Relaxed crystal structures

KSc3O4 (R-3m), relaxed in r2SCAN:
{"group": "R-3m", "cell": {"a": 3.184, "c": 33.594}, "sites": [["K", "3b", 0, 0, 0.5], ["Sc", "3a", 0, 0, 0], ["Sc", "6c", 0, 0, 0.257], ["O", "6c", 0, 0, 0.3727], ["O", "6c", 0, 0, 0.1082]]}

KSc2TiO4 (R-3m), no spin, relaxed in r2SCAN:
{"group": "R-3m", "cell": {"a": 3.161, "c": 33.012}, "sites": [["K", "3b", 0, 0, 0.5], ["Ti", "3a", 0, 0, 0], ["Sc", "6c", 0, 0, 0.2592], ["O", "6c", 0, 0, 0.3709], ["O", "6c", 0, 0, 0.1071]]}

KSc3O4 (R-3m), relaxed in PBEsol:
{"group": "R-3m", "cell": {"a": 3.164, "c": 33.342}, "sites": [["K", "3b", 0, 0, 0.5], ["Sc", "3a", 0, 0, 0], ["Sc", "6c", 0, 0, 0.2571], ["O", "6c", 0, 0, 0.3724], ["O", "6c", 0, 0, 0.1084]]}

Ca2NbO4 (Pbca), relaxed in r2SCAN:
{"group": "Pbca", "cell": {"a": 5.61, "b": 5.786, "c": 11.565}, "sites": [["Nb", "4a", 0, 0, 0], ["Ca", "8c", 0.0045, 0.0637, 0.3506], ["O", "8c", 0.2032, 0.2948, 0.0333], ["O", "8c", 0.9032, 0.9685, 0.1668]]}

Ca2TaO4 (Pbca), relaxed in r2SCAN:
{"group": "Pbca", "cell": {"a": 5.614, "b": 5.646, "c": 11.765}, "sites": [["Ta", "4a", 0, 0, 0], ["Ca", "8c", 0.0121, 0.0527, 0.349], ["O", "8c", 0.2083, 0.2896, 0.0291], ["O", "8c", 0.9138, 0.9683, 0.1678]]}

Ca2MoO4 (Pbca), no spin, relaxed in r2SCAN:
{"group": "Pbca", "cell": {"a": 5.485, "b": 5.397, "c": 12.169}, "sites": [["Mo", "4a", 0, 0, 0], ["Ca", "8c", 0.0193, 0.0303, 0.3478], ["O", "8c", 0.2099, 0.2905, 0.0169], ["O", "8c", 0.9396, 0.976, 0.1689]]}

Ca2ZrO2 (P4/nmm), relaxed in r2SCAN:
{"group": "P4/nmm", "origin": 2, "cell": {"a": 3.417, "c": 13.69}, "sites": [["Zr", "2c", 0.25, 0.25, 0.0668], ["O", "2c", 0.25, 0.25, 0.2359], ["Ca", "2c", 0.25, 0.25, 0.4129], ["O", "2c", 0.25, 0.25, 0.5869], ["Ca", "2c", 0.25, 0.25, 0.7602]]}

Ca2Ti4O7 (I4/mmm), relaxed in r2SCAN:
{"group": "I4/mmm", "cell": {"a": 3.954, "c": 20.001}, "sites": [["Ti", "4c", 0, 0.5, 0], ["Ti", "4e", 0, 0, 0.1107], ["Ca", "4e", 0, 0, 0.3162], ["O", "2b", 0, 0, 0.5], ["O", "8g", 0, 0.5, 0.1055], ["O", "4e", 0, 0, 0.2048]]}

Ca9Nb2O9 (I4/mmm), relaxed in r2SCAN:
{"group": "I4/mmm", "cell": {"a": 3.407, "c": 49.72}, "sites": [["O", "2a", 0, 0, 0], ["Ca", "2b", 0, 0, 0.5], ["Ca", "4e", 0, 0, 0.0481], ["O", "4e", 0, 0, 0.0962], ["Ca", "4e", 0, 0, 0.1443], ["O", "4e", 0, 0, 0.1927], ["Nb", "4e", 0, 0, 0.2375], ["Ca", "4e", 0, 0, 0.3076], ["O", "4e", 0, 0, 0.3558], ["Ca", "4e", 0, 0, 0.4038], ["O", "4e", 0, 0, 0.4519]]}

Ca9Mo2O9 (I4/mmm), relaxed in r2SCAN:
{"group": "I4/mmm", "cell": {"a": 3.374, "c": 49.466}, "sites": [["O", "2a", 0, 0, 0], ["Ca", "2b", 0, 0, 0.5], ["Ca", "4e", 0, 0, 0.0486], ["O", "4e", 0, 0, 0.0972], ["Ca", "4e", 0, 0, 0.1457], ["O", "4e", 0, 0, 0.1942], ["Mo", "4e", 0, 0, 0.2389], ["Ca", "4e", 0, 0, 0.3055], ["O", "4e", 0, 0, 0.3543], ["Ca", "4e", 0, 0, 0.4028], ["O", "4e", 0, 0, 0.4514]]}

Ca9Ru2O9 (I4/mmm), relaxed in r2SCAN:
{"group": "I4/mmm", "cell": {"a": 3.352, "c": 49.323}, "sites": [["O", "2a", 0, 0, 0], ["Ca", "2b", 0, 0, 0.5], ["Ca", "4e", 0, 0, 0.0489], ["O", "4e", 0, 0, 0.0978], ["Ca", "4e", 0, 0, 0.1466], ["O", "4e", 0, 0, 0.1946], ["Ru", "4e", 0, 0, 0.239], ["Ca", "4e", 0, 0, 0.304], ["O", "4e", 0, 0, 0.3533], ["Ca", "4e", 0, 0, 0.4022], ["O", "4e", 0, 0, 0.4511]]}

Ca9Pt2O9 (I4/mmm), relaxed in r2SCAN:
{"group": "I4/mmm", "cell": {"a": 3.382, "c": 49.544}, "sites": [["O", "2a", 0, 0, 0], ["Ca", "2b", 0, 0, 0.5], ["Ca", "4e", 0, 0, 0.0485], ["O", "4e", 0, 0, 0.0969], ["Ca", "4e", 0, 0, 0.1452], ["O", "4e", 0, 0, 0.1921], ["Pt", "4e", 0, 0, 0.2386], ["Ca", "4e", 0, 0, 0.3052], ["O", "4e", 0, 0, 0.3544], ["Ca", "4e", 0, 0, 0.403], ["O", "4e", 0, 0, 0.4515]]}

Ca9W2O9 (P4/nmm), relaxed in r2SCAN:
{"group": "P4/nmm", "origin": 2, "cell": {"a": 3.373, "c": 49.284}, "sites": [["W", "2c", 0.25, 0.25, 0.0179], ["W", "2c", 0.25, 0.25, 0.9584], ["Ca", "2c", 0.25, 0.25, 0.0852], ["O", "2c", 0.25, 0.25, 0.1343], ["Ca", "2c", 0.25, 0.25, 0.183], ["O", "2c", 0.25, 0.25, 0.2318], ["Ca", "2c", 0.25, 0.25, 0.2805], ["O", "2c", 0.25, 0.25, 0.3293], ["Ca", "2c", 0.25, 0.25, 0.3781], ["O", "2c", 0.25, 0.25, 0.4268], ["Ca", "2c", 0.25, 0.25, 0.4756], ["O", "2c", 0.25, 0.25, 0.5244], ["Ca", "2c", 0.25, 0.25, 0.5732], ["O", "2c", 0.25, 0.25, 0.6219], ["Ca", "2c", 0.25, 0.25, 0.6707], ["O", "2c", 0.25, 0.25, 0.7195], ["Ca", "2c", 0.25, 0.25, 0.7682], ["O", "2c", 0.25, 0.25, 0.817], ["Ca", "2c", 0.25, 0.25, 0.8657], ["O", "2c", 0.25, 0.25, 0.9145]]}

Ca9W2O9 (P4/nmm), relaxed in r2SCAN:
{"group": "P4/nmm", "origin": 2, "cell": {"a": 3.356, "c": 98.932}, "sites": [["W", "2c", 0.25, 0.25, 0.0079], ["W", "2c", 0.25, 0.25, 0.9775], ["W", "2c", 0.25, 0.25, 0.0389], ["W", "2c", 0.25, 0.25, 0.948], ["Ca", "2c", 0.25, 0.25, 0.0736], ["O", "2c", 0.25, 0.25, 0.0981], ["Ca", "2c", 0.25, 0.25, 0.1224], ["O", "2c", 0.25, 0.25, 0.1468], ["Ca", "2c", 0.25, 0.25, 0.1711], ["O", "2c", 0.25, 0.25, 0.1955], ["Ca", "2c", 0.25, 0.25, 0.2198], ["O", "2c", 0.25, 0.25, 0.2442], ["Ca", "2c", 0.25, 0.25, 0.2686], ["O", "2c", 0.25, 0.25, 0.2929], ["Ca", "2c", 0.25, 0.25, 0.3173], ["O", "2c", 0.25, 0.25, 0.3417], ["Ca", "2c", 0.25, 0.25, 0.366], ["O", "2c", 0.25, 0.25, 0.3904], ["Ca", "2c", 0.25, 0.25, 0.4147], ["O", "2c", 0.25, 0.25, 0.4391], ["Ca", "2c", 0.25, 0.25, 0.4635], ["O", "2c", 0.25, 0.25, 0.4878], ["Ca", "2c", 0.25, 0.25, 0.5122], ["O", "2c", 0.25, 0.25, 0.5365], ["Ca", "2c", 0.25, 0.25, 0.5609], ["O", "2c", 0.25, 0.25, 0.5853], ["Ca", "2c", 0.25, 0.25, 0.6096], ["O", "2c", 0.25, 0.25, 0.634], ["Ca", "2c", 0.25, 0.25, 0.6583], ["O", "2c", 0.25, 0.25, 0.6827], ["Ca", "2c", 0.25, 0.25, 0.7071], ["O", "2c", 0.25, 0.25, 0.7314], ["Ca", "2c", 0.25, 0.25, 0.7558], ["O", "2c", 0.25, 0.25, 0.7802], ["Ca", "2c", 0.25, 0.25, 0.8045], ["O", "2c", 0.25, 0.25, 0.8289], ["Ca", "2c", 0.25, 0.25, 0.8532], ["O", "2c", 0.25, 0.25, 0.8776], ["Ca", "2c", 0.25, 0.25, 0.9019], ["O", "2c", 0.25, 0.25, 0.9262]]}

Ca9W2O9 (I4/mmm), relaxed in r2SCAN:
{"group": "I4/mmm", "cell": {"a": 3.378, "c": 49.308}, "sites": [["O", "2a", 0, 0, 0], ["Ca", "2b", 0, 0, 0.5], ["Ca", "4e", 0, 0, 0.0487], ["O", "4e", 0, 0, 0.0974], ["Ca", "4e", 0, 0, 0.1461], ["O", "4e", 0, 0, 0.1948], ["W", "4e", 0, 0, 0.239], ["Ca", "4e", 0, 0, 0.305], ["O", "4e", 0, 0, 0.354], ["Ca", "4e", 0, 0, 0.4026], ["O", "4e", 0, 0, 0.4513]]}
